Relaxed structures from a DFT study of the gas-phase ligand exchange CuI + AlCl3 → CuCl + AlCl2I

They can include metastable forms and fragments. Learned potentials proposed many of the starting structures.

An intermediate (1 Al, 3 Cl, 1 Cu and 1 I atoms, singlet), relaxed in ωB97X-D3(BJ):
6
pbc="F F F"
Cu -0.388 -0.28 2.073
I -0.255 1.974 1.125
Al 0.11 0.002 -0.585
Cl 2.09 0.132 -1.241
Cl -1.467 0.082 -1.954
Cl -0.091 -1.909 0.583
